Relaxed surfaces of HfNiGa (P-62m)

Miller indices refer to the conventional cell with roughly a = 6.8 Å, c = 3.4 Å. A slab's termination, or an adsorbate's site, needn't be the most stable one. Unless it was free, the lattice is the bulk crystal's, which may come from another functional.

A (11-21) slab (15 Ga, 15 Hf and 15 Ni atoms), relaxed in r2SCAN with the first 15 atoms held:
45
Lattice="7.6153 0 0 -1.5493 7.4561 0 0 0 25.8132" pbc="T T F"
Hf 6.666 2.594 10.869
Hf 1.184 7.054 10.869
Ni 5.313 0.291 11.104
Ni -0.797 5.261 11.104
Ni 3.011 3.701 12.306
Ga 1.463 1.798 12.356
Hf 5.744 7.061 12.778
Ga 5.355 4.144 12.881
Ga 2.968 6.087 12.881
Hf 4.239 1.449 13.271
Hf 0.556 4.445 13.271
Ni 6.819 2.141 13.507
Ni 0.709 7.112 13.507
Ni 4.517 5.552 14.709
Ga 2.968 3.648 14.759
Ga 4.647 5.712 7.648
Ni 0.133 0.163 7.788
Ga 2.519 0.443 7.903
Ga -0.079 2.556 7.903
Hf 2.74 3.368 8.069
Hf 5.213 0.831 8.484
Hf -0.247 5.273 8.484
Ni 5.336 3.517 8.744
Ni 2.358 5.94 8.744
Ni 1.457 1.791 9.832
Ga 6.004 7.38 10.058
Hf 4.209 5.174 10.402
Ga 3.807 2.276 10.473
Ga 1.454 4.19 10.473
Ga 6.022 0.479 15.248
Hf 1.17 1.438 15.213
Ga -0.756 5.994 15.248
Hf 5.747 3.299 15.707
Hf 2.06 6.298 15.707
Ni 3.75 1.49 15.901
Ni 0.695 3.975 15.901
Ni 6.006 7.382 17.073
Hf 2.764 3.397 17.457
Ga 4.527 5.565 17.57
Ga 2.214 0.507 17.829
Ga 0.046 2.271 17.829
Hf 5.094 0.754 17.92
Hf -0.298 5.141 17.92
Ni 5.403 3.325 18.154
Ni 2.156 5.966 18.154

A (10-11) slab (24 Ga, 24 Hf and 24 Ni atoms), relaxed in r2SCAN with the first 26 atoms held:
72
Lattice="6.8211 0 0 0 13.6178 0 0 0 26.7507" pbc="T T F"
Ni 0 5.943 11.417
Ni 3.411 12.751 11.417
Ni 0 1.684 11.907
Hf 4.08 1.684 11.907
Hf 0.669 8.493 11.907
Ni 3.411 8.493 11.907
Ni 3.411 4.234 12.396
Ni 0 11.043 12.396
Ga 5.933 3.861 12.61
Ga 2.522 10.67 12.61
Hf 4.781 6.433 13.087
Hf 1.371 13.242 13.087
Ga 1.777 2.526 13.375
Ga 5.187 9.335 13.375
Hf 1.371 5.427 13.664
Hf 4.781 12.236 13.664
Ga 5.933 1.191 14.141
Ga 2.522 8 14.141
Ni 3.411 0.817 14.355
Ni 0 7.626 14.355
Ni 0 3.368 14.844
Hf 4.08 3.368 14.844
Hf 0.669 10.177 14.844
Ni 3.411 10.177 14.844
Ni 3.411 5.918 15.334
Ni 0 12.727 15.334
Ga 1.818 12.86 7.694
Hf 1.446 2.051 8.004
Hf 4.772 8.92 8.051
Ga 2.595 4.744 8.295
Ga 5.974 11.491 8.303
Ni 0.196 4.246 8.615
Ni 3.493 11.114 8.576
Hf 4.115 -0.001 9.002
Ni 6.775 0.035 8.988
Ni 3.423 6.876 9.034
Hf 0.713 6.783 9.078
Ga 5.818 2.221 9.407
Ga 2.381 9.033 9.396
Ni 3.358 2.587 9.515
Ni 6.757 9.347 9.494
Hf 4.804 4.742 10.114
Hf 1.339 11.52 10.139
Ga 1.779 0.79 10.461
Ga 5.209 7.612 10.466
Hf 1.332 3.736 10.75
Hf 4.74 10.551 10.742
Ga 2.54 6.297 11.236
Ga 5.926 13.118 11.218
Ga 5.95 5.564 15.514
Ga 2.515 12.361 15.533
Hf 1.329 1.309 16.009
Hf 4.742 8.124 16.001
Ga 1.799 4.249 16.284
Ga 5.189 11.071 16.29
Hf 4.749 0.341 16.612
Hf 1.394 7.119 16.637
Ni 6.768 9.273 17.236
Ni 3.346 2.513 17.257
Ga 2.407 9.639 17.344
Ga 5.791 2.827 17.354
Ni 0.012 4.984 17.717
Hf 4.124 5.077 17.673
Hf 0.704 11.862 17.748
Ni 3.364 11.826 17.763
Ni 3.607 7.615 18.135
Ni 0.082 0.747 18.175
Ga 2.563 0.369 18.448
Ga 6.006 7.117 18.456
Hf 1.362 2.941 18.7
Hf 4.857 9.81 18.747
Ga 5.229 12.618 19.056

A (11-20) slab (12 Ga, 12 Hf and 12 Ni atoms), relaxed in r2SCAN with the first 13 atoms held:
36
Lattice="3.3861 0 0 0 11.8146 0 0 0 27.8968" pbc="T T F"
Ni 0 0 11.799
Ni 1.693 3.938 11.799
Ni 1.693 7.876 11.799
Hf 0 5.907 12.468
Hf 0 2.374 13.169
Hf 0 9.441 13.169
Ga 1.693 0 13.576
Ga 1.693 4.369 14.321
Ga 1.693 7.446 14.321
Ni 1.693 1.969 15.209
Ni 0 5.907 15.209
Ni 1.693 9.845 15.209
Hf 0 0 15.879
Ga 1.693 4.346 7.625
Ga 1.693 7.468 7.625
Ni 0 5.907 8.335
Ni 1.693 1.979 8.458
Ni 1.693 9.835 8.458
Hf 0 0 9.027
Hf 0 3.464 9.739
Hf 0 8.351 9.739
Ga 1.693 5.907 10.142
Ga 1.693 1.506 10.929
Ga 1.693 10.309 10.929
Hf 0 3.524 16.585
Hf 0 8.29 16.585
Ga 1.693 5.907 16.972
Ga 1.693 1.535 17.704
Ga 1.693 10.279 17.704
Ni 0 0 18.547
Ni 1.693 3.93 18.713
Ni 1.693 7.884 18.713
Hf 0 5.907 19.207
Hf 0 2.327 19.878
Hf 0 9.487 19.878
Ga 1.693 0 20.438

A (0001) slab (12 Ga, 12 Hf and 12 Ni atoms), relaxed in r2SCAN with the first 18 atoms held:
36
Lattice="6.8211 0 0 -3.4106 5.9073 0 0 0 26.8513" pbc="T T F"
Ga 1.777 0 10.886
Ga -0.888 1.539 10.886
Ni 3.411 1.969 10.886
Ni 0 3.938 10.886
Ga 2.522 4.369 10.886
Ni 0 0 12.579
Hf 4.08 0 12.579
Hf 1.371 2.374 12.579
Hf -2.04 3.533 12.579
Ga 1.777 0 14.272
Ga -0.888 1.539 14.272
Ni 3.411 1.969 14.272
Ni 0 3.938 14.272
Ga 2.522 4.369 14.272
Ni 0 0 15.965
Hf 4.08 0 15.965
Hf 1.371 2.374 15.965
Hf -2.04 3.533 15.965
Ga 1.832 0 7.538
Ga -0.916 1.586 7.538
Ga 2.495 4.321 7.538
Ni 3.411 1.969 7.613
Ni 0 3.938 7.613
Ni 0 0 9.155
Hf 4.104 0 9.165
Hf 1.358 2.353 9.165
Hf -2.052 3.554 9.165
Ga 1.789 0 17.692
Ga -0.895 1.55 17.692
Ga 2.516 4.358 17.692
Ni 3.411 1.969 17.789
Ni 0 3.938 17.789
Ni 0 0 19.311
Hf 4.14 0 19.277
Hf 1.34 2.322 19.277
Hf -2.07 3.585 19.277

A (20-21) slab (15 Ga, 15 Hf and 15 Ni atoms), relaxed in r2SCAN with the first 16 atoms held:
45
Lattice="6.8211 0 0 3.4106 8.9865 0 0 0 25.4531" pbc="T T F"
Ga 1.777 1.276 11.276
Ni 3.411 5.122 12.018
Hf 4.781 7.426 11.952
Ga 5.933 4.839 12.342
Ga 5.933 0.264 12.435
Hf 4.08 2.552 12.389
Ni 6.821 2.552 12.389
Hf 8.192 6.664 12.825
Ni 6.821 8.968 12.76
Ga 1.777 3.828 13.501
Hf 1.371 0.991 14.177
Ni 3.411 7.674 14.243
Hf 4.08 5.103 14.614
Ni 6.821 5.103 14.614
Ga 5.933 7.391 14.568
Ga 5.933 2.816 14.661
Hf 4.892 2.214 7.73
Ga 9.413 8.59 7.683
Ga 2.526 4.022 7.814
Ni 6.931 8.963 7.792
Ni 3.332 6.27 8.005
Hf 7.511 6.305 8.049
Hf 1.368 1.487 8.382
Ni 6.876 3.784 8.415
Ga 5.154 7.626 8.881
Hf 4.768 4.807 9.665
Ni 3.427 2.472 9.762
Ni 3.43 8.917 10.134
Ga 5.968 2.208 10.201
Ga 2.544 6.663 10.225
Hf 7.47 8.911 10.175
Ni 6.832 6.351 10.497
Hf 8.219 4.068 10.592
Hf 4.756 0.244 14.991
Ni 3.403 2.589 15.032
Ga 8.553 6.406 15.829
Hf 8.173 3.584 16.395
Ni 6.838 1.241 16.513
Hf 4.076 7.674 16.756
Ni 6.744 7.719 16.794
Ga 2.528 1.025 16.924
Ni 3.481 5.069 16.983
Hf 4.863 2.889 17.125
Ga 5.974 5.453 17.147
Ga 5.024 0.052 17.754
